Relaxed structures: Pmmn CuTe(001) on Cmc21 Bi2GeO5(110)

7 cells of CuTe(001) on 2 of Bi2GeO5(110), with [120] along [1-10]; the film is strained by +3.3% and −3.4% in the plane and +0.1% along its normal. The learned potential PET-MAD placed the film on the substrate, for up to three pairs of terminations. DFT then relaxed up to 6 Å on each side of the interface, with the rest of the substrate held and the rest of the film rigid, and the same atoms of each slab alone.

The interface (32 Bi, 28 Cu, 16 Ge, 80 O and 28 Te atoms), relaxed in r2SCAN+rVV10:
184
Lattice="0 8.3015 0 -10.712 0 0 0 0 48" pbc="T T F"
Bi -5.737 4.072 6.953
Bi -0.381 4.072 6.953
O -7.236 5.552 7.328
O -1.88 5.552 7.328
O -6.925 2.497 7.537
O -1.569 2.497 7.537
O -10.011 3.326 8.564
O -4.655 3.326 8.564
Ge -7.722 6.582 8.641
Ge -2.366 6.582 8.641
O -7.523 8.277 8.635
O -2.167 8.277 8.635
Bi -5.618 1.25 8.757
Bi -0.262 1.25 8.757
O -9.46 6.256 8.946
O -4.104 6.256 8.946
Bi -8.236 3.513 10.03
Bi -2.881 3.513 10.03
O -6.805 5.916 10.039
O -1.449 5.916 10.039
Ge -10.435 6.038 10.438
Ge -5.079 6.038 10.438
O -6.565 1.88 10.555
O -1.209 1.88 10.555
O -9.26 1.786 10.753
O -3.904 1.786 10.753
O -9.917 4.546 11.13
O -4.561 4.546 11.13
O -10.255 7.396 11.488
O -4.899 7.396 11.488
Bi -8.047 0.076 11.621
Bi -2.691 0.076 11.621
Bi -5.362 2.529 12.299
Bi -0.006 2.529 12.299
O -7.582 3.69 12.333
O -2.226 3.69 12.333
O -6.573 0.833 13.191
O -1.217 0.833 13.191
O -9.251 0.799 13.29
O -3.895 0.799 13.29
O -7.582 6.559 13.337
O -2.226 6.559 13.337
Ge -7.868 4.867 13.57
Ge -2.512 4.867 13.57
Bi -10.695 7.514 13.978
Bi -5.339 7.514 13.978
O -9.58 4.69 14.075
O -4.224 4.69 14.075
O -6.902 4.366 15.004
O -1.546 4.366 15.004
Bi -8.017 1.542 15.101
Bi -2.661 1.542 15.101
Ge -10.546 4.189 15.509
Ge -5.19 4.189 15.509
O -10.26 2.497 15.742
O -4.904 2.497 15.742
O -6.573 8.257 15.789
O -1.217 8.257 15.789
O -9.251 8.222 15.888
O -3.895 8.222 15.888
O -10.26 5.366 16.746
O -4.904 5.366 16.746
Bi -8.017 6.513 16.84
Bi -2.661 6.513 16.84
Bi -10.695 0.732 17.415
Bi -5.339 0.732 17.415
O -7.582 1.878 17.509
O -2.226 1.878 17.509
O -6.573 7.324 18.367
O -1.217 7.324 18.367
O -7.582 4.748 18.513
O -2.226 4.748 18.513
O -9.251 7.289 18.466
O -3.895 7.289 18.466
Ge -7.868 3.056 18.746
Ge -2.512 3.056 18.746
Bi -10.695 5.703 19.154
Bi -5.339 5.703 19.154
O -9.58 2.879 19.251
O -4.224 2.879 19.251
O -6.902 2.554 20.18
O -1.546 2.554 20.18
Bi -8.017 8.032 20.277
Bi -2.661 8.032 20.277
Ge -10.546 2.378 20.685
Ge -5.19 2.378 20.685
O -10.26 0.685 20.918
O -4.904 0.685 20.918
O -6.573 6.446 20.965
O -1.217 6.446 20.965
O -9.251 6.411 21.064
O -3.895 6.411 21.064
O -10.196 3.576 21.892
O -4.849 3.575 21.896
Bi -8.007 4.737 21.933
Bi -2.658 4.737 21.945
Bi -10.706 7.168 22.638
Bi -5.347 7.168 22.637
O -7.586 8.129 22.779
O -2.23 8.12 22.779
O -7.19 2.679 23.107
O -1.826 2.665 23.076
O -6.54 5.46 23.485
O -1.181 5.457 23.484
O -9.199 5.388 23.678
O -3.845 5.4 23.698
Ge -7.735 1.2 23.815
Ge -2.383 1.201 23.802
O -4.106 1.325 24.224
Bi -5.521 3.732 24.202
Bi -0.156 3.725 24.187
O -9.453 1.333 24.251
O -6.763 0.99 25.314
O -1.419 0.999 25.31
Bi -8.257 5.999 25.478
Bi -2.882 6.009 25.493
Ge -10.395 0.638 25.629
Ge -5.022 0.651 25.628
O -1.948 3.924 25.573
O -7.265 3.956 25.627
O -10.212 7.241 25.611
O -4.819 7.255 25.655
O -9.534 4.7 26.672
O -4.097 4.744 26.792
O -4.555 1.701 26.929
O -9.929 1.651 26.958
Bi -8.339 3.105 27.212
Bi -2.922 3.103 27.209
Te -3.46 1.014 30.233
Te -4.965 5.711 30.207
Te -0.478 0.052 30.287
Te -6.402 2.086 30.327
Te -2.008 4.816 30.269
Te -9.704 3.556 30.429
Te -8.029 6.945 30.351
Cu -2.823 2.939 31.859
Cu -4.136 7.49 31.92
Cu -5.575 3.9 31.964
Cu -1.346 6.604 32.005
Cu -7.204 0.381 32.07
Cu -10.504 1.765 32.081
Cu -8.822 5.257 32.124
Cu -7.996 2.815 32.303
Cu -9.666 7.665 32.326
Cu -6.364 6.279 32.38
Cu -2.124 0.633 32.509
Cu -4.843 1.527 32.502
Cu -0.61 4.19 32.456
Cu -3.461 5.219 32.555
Te -8.828 1.099 34.039
Te -7.225 4.519 34.066
Te -10.423 5.964 34.096
Te -1.265 2.398 34.173
Te -4.201 3.375 34.196
Te -2.747 7.07 34.217
Te -5.71 8.042 34.15
Te -3.476 1.082 37.424
Te -6.537 2.268 37.424
Te -9.597 3.454 37.424
Te -1.946 4.64 37.424
Te -5.006 5.826 37.424
Te -8.067 7.012 37.424
Te -0.416 8.198 37.424
Cu -7.295 0.486 39.129
Cu -10.356 1.672 39.129
Cu -2.704 2.858 39.129
Cu -5.765 4.044 39.129
Cu -8.825 5.23 39.129
Cu -1.174 6.416 39.129
Cu -4.235 7.602 39.129
Cu -1.944 0.483 39.546
Cu -5.005 1.669 39.546
Cu -8.065 2.854 39.546
Cu -0.414 4.04 39.546
Cu -3.474 5.226 39.546
Cu -6.535 6.412 39.546
Cu -9.595 7.598 39.546
Te -8.831 1.077 41.261
Te -1.18 2.263 41.261
Te -4.24 3.449 41.261
Te -7.301 4.635 41.261
Te -10.361 5.821 41.261
Te -2.71 7.007 41.261
Te -5.771 8.193 41.261

The strained slab of Pmmn CuTe(001) alone (28 Cu and 28 Te atoms), relaxed in r2SCAN+rVV10:
56
Lattice="0 8.3015 0 -10.712 0 0 0 0 24" pbc="T T F"
Te -3.47 1.082 6.571
Te -6.531 2.268 6.571
Te -9.591 3.453 6.571
Te -1.94 4.639 6.571
Te -5 5.825 6.571
Te -8.061 7.011 6.571
Te -0.41 8.197 6.571
Cu -7.296 0.488 8.272
Cu -10.357 1.674 8.272
Cu -2.705 2.86 8.272
Cu -5.766 4.046 8.272
Cu -8.826 5.232 8.272
Cu -1.175 6.418 8.272
Cu -4.235 7.604 8.272
Cu -1.94 0.489 8.691
Cu -5 1.675 8.691
Cu -8.061 2.861 8.691
Cu -0.41 4.046 8.691
Cu -3.47 5.232 8.691
Cu -6.531 6.418 8.691
Cu -9.591 7.604 8.691
Te -8.826 1.082 10.385
Te -1.174 2.268 10.385
Te -4.235 3.454 10.385
Te -7.295 4.64 10.385
Te -10.356 5.826 10.385
Te -2.705 7.012 10.385
Te -5.765 8.198 10.385
Te -3.464 1.089 13.567
Te -6.525 2.275 13.567
Te -9.585 3.461 13.567
Te -1.934 4.647 13.567
Te -4.995 5.833 13.567
Te -8.055 7.019 13.567
Te -0.404 8.205 13.567
Cu -7.283 0.493 15.272
Cu -10.344 1.679 15.272
Cu -2.692 2.865 15.272
Cu -5.753 4.051 15.272
Cu -8.813 5.237 15.272
Cu -1.162 6.423 15.272
Cu -4.223 7.609 15.272
Cu -1.932 0.489 15.689
Cu -4.993 1.675 15.689
Cu -8.053 2.861 15.689
Cu -0.402 4.047 15.689
Cu -3.462 5.233 15.689
Cu -6.523 6.419 15.689
Cu -9.583 7.605 15.689
Te -8.819 1.084 17.404
Te -1.168 2.27 17.404
Te -4.228 3.456 17.404
Te -7.289 4.642 17.404
Te -10.349 5.828 17.404
Te -2.698 7.013 17.404
Te -5.758 8.2 17.404
